Relaxed structures from a DFT study of S at the Σ11 (332)[1-10] symmetric tilt grain boundary in fcc Cu

They can include metastable forms and reference structures, such as a clean host or a free molecule. Learned potentials proposed many of the starting structures, and made any amorphous part.

A periodic cell (247 Cu and 1 S atoms), relaxed in r2SCAN with the first 40 atoms held:
248
Lattice="10.1135 0 0 5.0567 11.8591 0 0 0 24.1077" pbc="T T T"
Cu 1.264 0.145 0.593
Cu 3.793 0.145 0.593
Cu 6.321 0.145 0.593
Cu 8.849 0.145 0.593
Cu 2.528 2.314 0.646
Cu 5.057 2.314 0.646
Cu 7.585 2.314 0.646
Cu 10.113 2.314 0.646
Cu 3.793 4.415 1.07
Cu 6.321 4.415 1.07
Cu 8.849 4.415 1.07
Cu 11.377 4.415 1.07
Cu 5.057 6.715 1.414
Cu 7.585 6.715 1.414
Cu 10.113 6.715 1.414
Cu 12.641 6.715 1.414
Cu 6.321 8.959 1.498
Cu 8.849 8.959 1.498
Cu 11.377 8.959 1.498
Cu 13.906 8.959 1.498
Cu 3.793 3.03 22.609
Cu 6.321 3.03 22.609
Cu 8.849 3.03 22.609
Cu 11.377 3.03 22.609
Cu 2.528 0.786 22.694
Cu 5.057 0.786 22.694
Cu 7.585 0.786 22.694
Cu 10.113 0.786 22.694
Cu 6.321 10.344 23.037
Cu 8.849 10.344 23.037
Cu 11.377 10.344 23.037
Cu 13.906 10.344 23.037
Cu 3.793 6.074 23.515
Cu 6.321 6.074 23.515
Cu 8.849 6.074 23.515
Cu 11.377 6.074 23.515
Cu 5.057 8.244 23.462
Cu 7.585 8.244 23.462
Cu 10.113 8.244 23.462
Cu 12.641 8.244 23.462
Cu 5.056 10.946 2.365
Cu 7.585 10.943 2.36
Cu 10.113 10.946 2.363
Cu 12.642 10.944 2.36
Cu 1.263 1.303 2.7
Cu 3.793 1.303 2.697
Cu 6.321 1.304 2.697
Cu 8.85 1.304 2.699
Cu 2.527 3.445 2.986
Cu 5.057 3.448 2.981
Cu 7.587 3.446 2.984
Cu 10.114 3.447 2.982
Cu 3.792 5.648 3.295
Cu 6.32 5.648 3.294
Cu 8.85 5.648 3.291
Cu 11.377 5.648 3.293
Cu 5.057 7.88 3.576
Cu 7.584 7.883 3.571
Cu 10.115 7.882 3.574
Cu 12.644 7.883 3.572
Cu 6.32 9.932 4.184
Cu 8.848 9.932 4.183
Cu 11.377 9.932 4.184
Cu 13.904 9.932 4.185
Cu 2.529 0.22 4.61
Cu 5.056 0.222 4.618
Cu 7.582 0.221 4.609
Cu 10.111 0.223 4.62
Cu 1.262 2.402 4.923
Cu 3.796 2.404 4.916
Cu 6.317 2.405 4.916
Cu 8.85 2.403 4.923
Cu 2.532 4.59 5.204
Cu 5.056 4.588 5.209
Cu 7.58 4.592 5.202
Cu 10.113 4.592 5.205
Cu 3.792 6.782 5.514
Cu 6.319 6.783 5.513
Cu 8.844 6.787 5.505
Cu 11.381 6.787 5.507
Cu 5.055 8.891 6.022
Cu 7.582 8.893 6.024
Cu 10.111 8.887 6.021
Cu 12.641 8.893 6.024
Cu 6.319 10.998 6.535
Cu 8.85 10.994 6.538
Cu 11.372 10.994 6.54
Cu 13.903 10.999 6.537
Cu 2.541 1.325 6.831
Cu 5.056 1.333 6.845
Cu 7.57 1.324 6.832
Cu 10.113 1.329 6.846
Cu 3.795 3.52 7.133
Cu 6.319 3.521 7.133
Cu 8.831 3.538 7.105
Cu 11.397 3.536 7.105
Cu 2.527 5.705 7.434
Cu 5.054 5.702 7.432
Cu 7.583 5.705 7.432
Cu 10.112 5.727 7.418
Cu 6.318 7.85 7.859
Cu 3.792 7.851 7.859
Cu 8.848 7.856 7.861
Cu 11.377 7.858 7.862
Cu 5.053 9.89 8.485
Cu 7.585 9.888 8.489
Cu 10.11 9.899 8.487
Cu 12.636 9.889 8.49
Cu 1.283 0.226 8.753
Cu 8.831 0.228 8.756
Cu 3.793 0.271 8.762
Cu 6.318 0.27 8.764
Cu 2.56 2.472 9.063
Cu 5.056 2.478 9.074
Cu 7.55 2.474 9.066
S 10.108 2.546 9.136
Cu 3.791 4.625 9.359
Cu 6.315 4.624 9.359
Cu 8.829 4.645 9.356
Cu 11.389 4.643 9.353
Cu 5.055 6.843 9.678
Cu 7.585 6.842 9.682
Cu 10.113 6.844 9.684
Cu 12.639 6.843 9.683
Cu 3.788 8.805 10.587
Cu 6.321 8.803 10.588
Cu 8.847 8.82 10.577
Cu 11.376 8.821 10.576
Cu 7.585 11.067 10.649
Cu 10.114 11.065 10.649
Cu 5.058 11.041 10.654
Cu 12.643 11.067 10.65
Cu 1.267 1.512 10.997
Cu 3.79 1.513 10.991
Cu 6.319 1.514 10.993
Cu 8.839 1.515 11.002
Cu 2.545 3.624 11.436
Cu 5.055 3.619 11.42
Cu 7.566 3.626 11.435
Cu 10.112 3.64 11.497
Cu 3.796 5.798 11.46
Cu 6.317 5.798 11.46
Cu 8.847 5.799 11.464
Cu 11.38 5.797 11.463
Cu 6.32 11.717 12.647
Cu 13.91 11.716 12.647
Cu 5.057 9.544 12.719
Cu 10.115 9.546 12.711
Cu 12.642 9.55 12.714
Cu 7.587 9.55 12.713
Cu 8.854 11.712 12.651
Cu 11.376 11.712 12.65
Cu 3.789 7.448 13.13
Cu 6.324 7.448 13.13
Cu 8.848 7.452 13.132
Cu 11.377 7.452 13.132
Cu 2.529 5.157 13.472
Cu 5.057 5.154 13.47
Cu 7.584 5.159 13.472
Cu 10.113 5.165 13.481
Cu 1.27 2.907 13.573
Cu 3.798 2.912 13.578
Cu 6.318 2.912 13.576
Cu 8.845 2.907 13.571
Cu 2.532 0.912 14.422
Cu 5.057 0.917 14.417
Cu 7.584 0.914 14.419
Cu 10.115 0.915 14.42
Cu 6.322 10.56 14.756
Cu 8.851 10.557 14.758
Cu 11.379 10.557 14.757
Cu 13.908 10.558 14.756
Cu 5.058 8.412 15.047
Cu 7.586 8.416 15.049
Cu 10.115 8.416 15.048
Cu 12.644 8.415 15.049
Cu 3.793 6.216 15.358
Cu 6.32 6.217 15.358
Cu 8.848 6.217 15.36
Cu 11.378 6.217 15.36
Cu 2.529 3.987 15.638
Cu 5.058 3.99 15.643
Cu 7.588 3.988 15.637
Cu 10.115 3.987 15.642
Cu 1.265 1.931 16.239
Cu 3.794 1.932 16.24
Cu 6.322 1.932 16.238
Cu 8.85 1.931 16.237
Cu 5.059 11.638 16.673
Cu 7.587 11.637 16.674
Cu 10.115 11.639 16.67
Cu 12.644 11.637 16.672
Cu 6.322 9.458 16.977
Cu 8.851 9.457 16.979
Cu 11.38 9.457 16.979
Cu 13.91 9.457 16.977
Cu 5.056 7.274 17.272
Cu 7.584 7.273 17.272
Cu 10.113 7.274 17.272
Cu 12.642 7.273 17.272
Cu 3.793 5.081 17.58
Cu 6.323 5.081 17.58
Cu 8.85 5.081 17.581
Cu 11.379 5.081 17.581
Cu 2.528 2.968 18.082
Cu 5.057 2.969 18.083
Cu 7.586 2.968 18.082
Cu 10.114 2.968 18.083
Cu 1.263 0.859 18.589
Cu 3.792 0.859 18.59
Cu 6.32 0.859 18.589
Cu 8.848 0.859 18.588
Cu 5.057 10.525 18.9
Cu 7.585 10.524 18.9
Cu 10.114 10.525 18.898
Cu 12.643 10.524 18.899
Cu 3.791 8.342 19.191
Cu 6.319 8.342 19.191
Cu 8.847 8.342 19.192
Cu 11.376 8.342 19.192
Cu 5.055 6.16 19.498
Cu 7.585 6.161 19.5
Cu 10.112 6.161 19.5
Cu 12.64 6.161 19.499
Cu 3.793 4.008 19.924
Cu 6.321 4.008 19.924
Cu 8.849 4.007 19.924
Cu 11.378 4.007 19.924
Cu 2.528 1.955 20.531
Cu 5.056 1.955 20.531
Cu 7.584 1.954 20.531
Cu 10.112 1.954 20.531
Cu 6.322 11.583 20.811
Cu 8.851 11.583 20.811
Cu 11.379 11.582 20.811
Cu 13.907 11.582 20.811
Cu 5.056 9.381 21.124
Cu 7.584 9.382 21.124
Cu 10.113 9.383 21.123
Cu 12.641 9.382 21.124
Cu 3.792 7.238 21.413
Cu 6.32 7.238 21.413
Cu 8.849 7.239 21.414
Cu 11.377 7.239 21.414
Cu 2.529 5.017 21.746
Cu 5.057 5.017 21.746
Cu 7.585 5.016 21.747
Cu 10.114 5.017 21.746

A slab (248 Cu and 1 S atoms), relaxed in r2SCAN with the first 40 atoms held:
249
Lattice="10.1135 0 0 5.0567 11.8591 0 0 0 36.2" pbc="T T F"
Cu 3.795 3.041 16.538
Cu 6.323 3.041 16.538
Cu 8.852 3.041 16.538
Cu 11.379 3.041 16.538
Cu 2.531 0.816 16.65
Cu 5.059 0.816 16.65
Cu 7.587 0.816 16.65
Cu 10.115 0.816 16.65
Cu 6.323 10.397 17.02
Cu 8.852 10.397 17.02
Cu 11.379 10.397 17.02
Cu 13.908 10.397 17.02
Cu 3.795 6.149 17.54
Cu 6.323 6.149 17.54
Cu 8.852 6.149 17.54
Cu 11.379 6.149 17.54
Cu 5.059 8.313 17.496
Cu 7.587 8.313 17.496
Cu 10.115 8.313 17.496
Cu 12.644 8.313 17.496
Cu 1.266 0.22 18.663
Cu 3.795 0.22 18.663
Cu 6.323 0.22 18.663
Cu 8.852 0.22 18.663
Cu 2.531 2.384 18.707
Cu 5.059 2.384 18.707
Cu 7.587 2.384 18.707
Cu 10.115 2.384 18.707
Cu 3.795 4.467 19.183
Cu 6.323 4.467 19.183
Cu 8.852 4.467 19.183
Cu 11.379 4.467 19.183
Cu 5.059 6.745 19.553
Cu 7.587 6.745 19.553
Cu 10.115 6.745 19.553
Cu 12.644 6.745 19.553
Cu 6.323 8.971 19.665
Cu 8.852 8.971 19.665
Cu 11.379 8.971 19.665
Cu 13.908 8.971 19.665
S 10.112 1.698 6.158
Cu 8.862 11.58 6.505
Cu 11.363 11.58 6.506
Cu 6.349 11.661 6.459
Cu 13.877 11.661 6.46
Cu 5.056 9.493 6.804
Cu 7.565 9.5 6.795
Cu 10.113 9.455 6.788
Cu 12.659 9.5 6.796
Cu 3.792 7.335 7.14
Cu 6.319 7.336 7.141
Cu 8.841 7.337 7.138
Cu 11.384 7.336 7.138
Cu 2.529 5.179 7.483
Cu 5.055 5.184 7.489
Cu 7.582 5.179 7.482
Cu 10.112 5.196 7.487
Cu 1.279 2.996 7.73
Cu 8.832 2.996 7.728
Cu 3.802 3.03 7.845
Cu 6.309 3.03 7.844
Cu 2.566 0.895 8.298
Cu 5.056 0.918 8.253
Cu 7.546 0.896 8.298
Cu 10.113 0.87 8.371
Cu 6.328 10.573 8.694
Cu 8.852 10.574 8.701
Cu 11.374 10.574 8.702
Cu 13.898 10.572 8.695
Cu 5.057 8.394 9.037
Cu 7.588 8.39 9.037
Cu 10.113 8.398 9.029
Cu 12.638 8.389 9.037
Cu 3.79 6.223 9.385
Cu 6.322 6.222 9.385
Cu 8.854 6.217 9.38
Cu 11.371 6.217 9.38
Cu 2.502 4.036 9.706
Cu 7.612 4.035 9.705
Cu 10.114 4.027 9.71
Cu 5.057 4.064 9.752
Cu 1.273 1.923 10.195
Cu 3.796 1.928 10.182
Cu 6.32 1.928 10.182
Cu 8.843 1.924 10.194
Cu 5.059 11.646 10.603
Cu 7.585 11.649 10.603
Cu 12.646 11.649 10.603
Cu 10.116 11.656 10.596
Cu 6.324 9.469 10.937
Cu 8.85 9.477 10.934
Cu 11.382 9.476 10.934
Cu 13.908 9.469 10.937
Cu 5.059 7.295 11.283
Cu 7.59 7.293 11.28
Cu 10.116 7.299 11.277
Cu 12.642 7.292 11.281
Cu 3.785 5.118 11.635
Cu 6.334 5.118 11.634
Cu 8.855 5.12 11.635
Cu 11.377 5.12 11.635
Cu 2.532 2.983 12.07
Cu 5.058 2.982 12.066
Cu 7.584 2.984 12.071
Cu 10.115 2.984 12.071
Cu 1.265 0.866 12.538
Cu 3.792 0.865 12.528
Cu 6.323 0.864 12.528
Cu 8.849 0.866 12.539
Cu 5.056 10.545 12.852
Cu 7.582 10.547 12.853
Cu 10.113 10.546 12.852
Cu 12.644 10.547 12.853
Cu 3.791 8.374 13.184
Cu 6.321 8.373 13.185
Cu 8.847 8.378 13.183
Cu 11.378 8.378 13.182
Cu 5.057 6.198 13.53
Cu 7.586 6.203 13.539
Cu 10.112 6.206 13.534
Cu 12.64 6.204 13.539
Cu 3.795 4.033 13.946
Cu 6.32 4.033 13.945
Cu 8.849 4.034 13.944
Cu 11.379 4.035 13.944
Cu 2.531 1.96 14.473
Cu 5.058 1.959 14.469
Cu 7.586 1.96 14.474
Cu 10.115 1.961 14.473
Cu 6.322 11.604 14.771
Cu 8.851 11.605 14.767
Cu 11.379 11.605 14.767
Cu 13.908 11.604 14.772
Cu 5.058 9.424 15.107
Cu 7.586 9.426 15.107
Cu 10.115 9.425 15.11
Cu 12.643 9.425 15.109
Cu 3.795 7.295 15.434
Cu 6.321 7.295 15.434
Cu 8.85 7.298 15.435
Cu 11.379 7.298 15.435
Cu 2.53 5.068 15.775
Cu 5.059 5.07 15.777
Cu 7.586 5.068 15.776
Cu 10.115 5.07 15.773
Cu 5.059 10.998 20.427
Cu 7.587 10.999 20.427
Cu 10.115 10.998 20.427
Cu 12.644 10.999 20.427
Cu 1.266 1.371 20.764
Cu 3.794 1.371 20.764
Cu 6.323 1.37 20.763
Cu 8.851 1.37 20.763
Cu 2.529 3.498 21.094
Cu 5.057 3.497 21.094
Cu 7.586 3.498 21.093
Cu 10.114 3.497 21.094
Cu 3.793 5.675 21.436
Cu 6.321 5.675 21.436
Cu 8.85 5.675 21.436
Cu 11.378 5.675 21.436
Cu 5.056 7.885 21.736
Cu 7.584 7.885 21.736
Cu 10.113 7.885 21.735
Cu 12.641 7.885 21.736
Cu 6.321 9.959 22.257
Cu 8.848 9.958 22.257
Cu 11.377 9.958 22.257
Cu 13.905 9.959 22.257
Cu 2.526 0.277 22.658
Cu 5.054 0.277 22.657
Cu 7.583 0.277 22.658
Cu 10.112 0.277 22.657
Cu 1.262 2.448 23.016
Cu 3.79 2.448 23.016
Cu 6.319 2.448 23.015
Cu 8.847 2.448 23.015
Cu 2.527 4.616 23.353
Cu 5.055 4.616 23.352
Cu 7.584 4.616 23.353
Cu 10.112 4.616 23.352
Cu 3.791 6.789 23.68
Cu 6.32 6.79 23.68
Cu 8.848 6.79 23.68
Cu 11.376 6.79 23.68
Cu 5.057 8.904 24.14
Cu 7.585 8.904 24.14
Cu 10.113 8.904 24.14
Cu 12.642 8.904 24.14
Cu 6.322 11.054 24.548
Cu 8.851 11.054 24.548
Cu 11.379 11.054 24.548
Cu 13.908 11.054 24.548
Cu 2.53 1.367 24.916
Cu 5.058 1.367 24.915
Cu 7.587 1.367 24.916
Cu 10.115 1.367 24.916
Cu 3.794 3.543 25.267
Cu 6.322 3.543 25.267
Cu 8.851 3.543 25.266
Cu 11.379 3.543 25.267
Cu 2.529 5.719 25.613
Cu 5.058 5.718 25.612
Cu 7.586 5.719 25.612
Cu 10.115 5.719 25.612
Cu 3.792 7.839 26.036
Cu 6.321 7.839 26.036
Cu 8.849 7.839 26.036
Cu 11.378 7.839 26.036
Cu 5.056 9.98 26.448
Cu 7.585 9.98 26.448
Cu 10.113 9.98 26.448
Cu 12.641 9.98 26.448
Cu 1.262 0.288 26.81
Cu 3.791 0.288 26.81
Cu 6.319 0.288 26.81
Cu 8.848 0.288 26.81
Cu 2.527 2.46 27.165
Cu 5.055 2.459 27.165
Cu 7.584 2.46 27.165
Cu 10.112 2.46 27.165
Cu 3.791 4.644 27.503
Cu 6.319 4.643 27.503
Cu 8.847 4.643 27.503
Cu 11.376 4.644 27.503
Cu 5.054 6.834 27.965
Cu 7.582 6.834 27.965
Cu 10.11 6.834 27.965
Cu 12.639 6.834 27.965
Cu 6.318 8.949 28.353
Cu 8.847 8.949 28.353
Cu 11.375 8.948 28.353
Cu 13.903 8.948 28.353
Cu 5.053 11.093 28.704
Cu 7.582 11.093 28.705
Cu 10.11 11.093 28.704
Cu 12.638 11.093 28.704
Cu 1.261 1.38 29.057
Cu 3.789 1.38 29.057
Cu 6.318 1.38 29.056
Cu 8.846 1.38 29.056
Cu 2.525 3.517 29.407
Cu 5.053 3.517 29.407
Cu 7.582 3.517 29.407
Cu 10.11 3.517 29.407
Cu 3.789 5.633 29.709
Cu 6.317 5.632 29.708
Cu 8.846 5.632 29.708
Cu 11.374 5.633 29.709

A slab (247 Cu and 1 S atoms), relaxed in r2SCAN with the first 40 atoms held:
248
Lattice="10.1135 0 0 5.0567 11.8591 0 0 0 36.2" pbc="T T F"
Cu 3.795 3.041 16.538
Cu 6.323 3.041 16.538
Cu 8.852 3.041 16.538
Cu 11.379 3.041 16.538
Cu 2.531 0.816 16.65
Cu 5.059 0.816 16.65
Cu 7.587 0.816 16.65
Cu 10.115 0.816 16.65
Cu 6.323 10.397 17.02
Cu 8.852 10.397 17.02
Cu 11.379 10.397 17.02
Cu 13.908 10.397 17.02
Cu 3.795 6.149 17.54
Cu 6.323 6.149 17.54
Cu 8.852 6.149 17.54
Cu 11.379 6.149 17.54
Cu 5.059 8.313 17.496
Cu 7.587 8.313 17.496
Cu 10.115 8.313 17.496
Cu 12.644 8.313 17.496
Cu 1.266 0.22 18.663
Cu 3.795 0.22 18.663
Cu 6.323 0.22 18.663
Cu 8.852 0.22 18.663
Cu 2.531 2.384 18.707
Cu 5.059 2.384 18.707
Cu 7.587 2.384 18.707
Cu 10.115 2.384 18.707
Cu 3.795 4.467 19.183
Cu 6.323 4.467 19.183
Cu 8.852 4.467 19.183
Cu 11.379 4.467 19.183
Cu 5.059 6.745 19.553
Cu 7.587 6.745 19.553
Cu 10.115 6.745 19.553
Cu 12.644 6.745 19.553
Cu 6.323 8.971 19.665
Cu 8.852 8.971 19.665
Cu 11.379 8.971 19.665
Cu 13.908 8.971 19.665
Cu 6.32 11.563 6.495
Cu 8.848 11.563 6.495
Cu 11.376 11.563 6.495
Cu 13.905 11.563 6.495
Cu 5.056 9.448 6.796
Cu 7.584 9.448 6.797
Cu 10.112 9.448 6.796
Cu 12.641 9.448 6.797
Cu 3.792 7.311 7.147
Cu 6.32 7.311 7.147
Cu 8.848 7.311 7.148
Cu 11.377 7.311 7.147
Cu 2.527 5.165 7.5
Cu 5.056 5.165 7.5
Cu 7.584 5.165 7.5
Cu 10.112 5.165 7.5
Cu 3.792 3.02 7.851
Cu 6.321 3.02 7.851
Cu 8.849 3.02 7.851
Cu 11.377 3.02 7.851
Cu 2.528 0.906 8.238
Cu 5.056 0.906 8.238
Cu 7.584 0.906 8.238
Cu 10.113 0.906 8.238
Cu 6.321 10.574 8.701
Cu 8.849 10.574 8.7
Cu 11.378 10.574 8.7
Cu 13.906 10.575 8.7
Cu 5.058 8.391 9.038
Cu 7.586 8.391 9.039
Cu 10.114 8.391 9.038
Cu 12.643 8.391 9.038
Cu 3.793 6.219 9.393
Cu 6.321 6.219 9.393
Cu 8.85 6.219 9.393
Cu 11.378 6.219 9.393
Cu 2.53 4.052 9.755
Cu 5.059 4.052 9.755
Cu 7.587 4.052 9.756
Cu 10.115 4.052 9.755
Cu 1.266 1.911 10.168
Cu 3.795 1.911 10.167
Cu 6.323 1.911 10.167
Cu 8.852 1.911 10.167
Cu 5.06 11.649 10.591
Cu 7.588 11.649 10.591
Cu 10.117 11.649 10.59
Cu 12.645 11.649 10.59
Cu 6.324 9.474 10.937
Cu 8.852 9.474 10.936
Cu 11.381 9.474 10.936
Cu 13.909 9.474 10.936
Cu 5.06 7.298 11.287
Cu 7.588 7.298 11.288
Cu 10.117 7.298 11.288
Cu 12.645 7.298 11.288
Cu 3.796 5.125 11.655
Cu 6.324 5.126 11.655
Cu 8.852 5.125 11.655
Cu 11.381 5.125 11.655
Cu 2.53 2.976 12.063
Cu 5.058 2.975 12.063
Cu 7.587 2.975 12.063
Cu 10.115 2.976 12.063
Cu 1.264 0.861 12.524
Cu 3.793 0.861 12.523
Cu 6.321 0.861 12.523
Cu 8.85 0.861 12.523
Cu 5.056 10.546 12.851
Cu 7.585 10.546 12.851
Cu 10.114 10.546 12.85
Cu 12.642 10.546 12.85
Cu 3.791 8.379 13.187
Cu 6.32 8.378 13.187
Cu 8.848 8.379 13.187
Cu 11.377 8.379 13.188
Cu 5.056 6.208 13.546
Cu 7.585 6.207 13.546
Cu 10.113 6.207 13.545
Cu 12.641 6.207 13.545
Cu 3.793 4.029 13.946
Cu 6.321 4.029 13.945
Cu 8.85 4.03 13.946
Cu 11.378 4.029 13.946
Cu 2.529 1.955 14.467
Cu 5.057 1.956 14.467
Cu 7.585 1.956 14.467
Cu 10.114 1.956 14.467
Cu 6.322 11.605 14.767
Cu 8.851 11.605 14.766
Cu 11.379 11.605 14.766
Cu 13.907 11.605 14.766
Cu 5.058 9.427 15.109
Cu 7.586 9.427 15.11
Cu 10.114 9.428 15.11
Cu 12.643 9.428 15.11
Cu 3.794 7.301 15.44
Cu 6.323 7.3 15.44
Cu 8.852 7.301 15.44
Cu 11.379 7.3 15.44
Cu 2.531 5.069 15.776
Cu 5.059 5.069 15.775
Cu 7.587 5.069 15.776
Cu 10.116 5.069 15.776
Cu 5.06 10.998 20.43
Cu 7.585 10.998 20.429
Cu 10.115 10.998 20.426
Cu 12.644 10.998 20.427
Cu 1.267 1.372 20.766
Cu 3.794 1.371 20.766
Cu 6.324 1.371 20.764
Cu 8.852 1.371 20.765
Cu 2.53 3.497 21.091
Cu 5.059 3.497 21.094
Cu 7.587 3.497 21.093
Cu 10.116 3.497 21.09
Cu 3.795 5.675 21.436
Cu 6.323 5.675 21.436
Cu 8.852 5.675 21.435
Cu 11.38 5.676 21.435
Cu 5.058 7.885 21.735
Cu 7.589 7.884 21.735
Cu 10.116 7.885 21.735
Cu 12.645 7.886 21.735
Cu 6.323 9.954 22.263
Cu 8.85 9.958 22.257
Cu 11.379 9.961 22.256
Cu 13.909 9.959 22.256
Cu 2.528 0.28 22.657
Cu 5.057 0.278 22.657
Cu 7.587 0.279 22.657
Cu 10.115 0.28 22.658
Cu 6.321 2.45 23.017
Cu 1.265 2.454 23.024
Cu 3.79 2.452 23.016
Cu 8.852 2.452 23.016
Cu 2.529 4.618 23.351
Cu 5.058 4.617 23.352
Cu 7.588 4.617 23.352
Cu 10.116 4.618 23.351
Cu 3.793 6.789 23.681
Cu 6.323 6.792 23.675
Cu 8.853 6.79 23.681
Cu 11.38 6.79 23.678
Cu 5.055 8.898 24.148
Cu 7.591 8.899 24.147
Cu 10.117 8.904 24.138
Cu 12.643 8.903 24.139
Cu 6.325 11.054 24.541
Cu 8.851 11.055 24.542
Cu 11.382 11.057 24.546
Cu 13.912 11.055 24.543
Cu 2.532 1.372 24.918
Cu 5.059 1.37 24.914
Cu 7.591 1.37 24.914
Cu 10.118 1.372 24.919
Cu 3.796 3.545 25.267
Cu 6.326 3.546 25.267
Cu 8.855 3.545 25.267
Cu 11.382 3.552 25.284
Cu 2.533 5.716 25.615
Cu 5.063 5.723 25.607
Cu 7.587 5.723 25.608
Cu 10.116 5.718 25.615
Cu 3.786 7.833 26.05
Cu 6.324 7.836 26.045
Cu 8.861 7.833 26.049
Cu 11.38 7.836 26.036
Cu 5.061 9.981 26.442
Cu 7.586 9.98 26.442
Cu 10.112 9.987 26.435
Cu 12.647 9.987 26.435
Cu 1.266 0.286 26.799
Cu 3.793 0.289 26.804
Cu 6.322 0.291 26.808
Cu 8.852 0.289 26.805
Cu 2.531 2.469 27.172
Cu 5.061 2.459 27.163
Cu 7.585 2.459 27.162
Cu 10.116 2.468 27.172
Cu 3.81 4.646 27.498
Cu 6.322 4.646 27.496
Cu 8.835 4.646 27.498
Cu 11.379 4.666 27.514
Cu 5.05 6.83 27.976
Cu 7.594 6.83 27.976
Cu 10.124 6.838 27.972
Cu 12.632 6.839 27.975
Cu 6.322 8.948 28.348
Cu 8.853 8.95 28.347
Cu 13.904 8.95 28.347
Cu 11.378 8.991 28.319
Cu 5.056 11.088 28.697
Cu 7.587 11.088 28.695
Cu 10.108 11.106 28.698
Cu 12.649 11.105 28.699
Cu 1.266 1.361 29.044
Cu 3.788 1.39 29.056
Cu 6.323 1.382 29.053
Cu 8.858 1.39 29.056
Cu 2.539 3.495 29.427
Cu 5.058 3.519 29.397
Cu 7.589 3.52 29.396
Cu 10.108 3.497 29.426
Cu 3.787 5.64 29.734
Cu 6.322 5.628 29.708
Cu 8.859 5.642 29.733
S 11.384 5.47 29.812
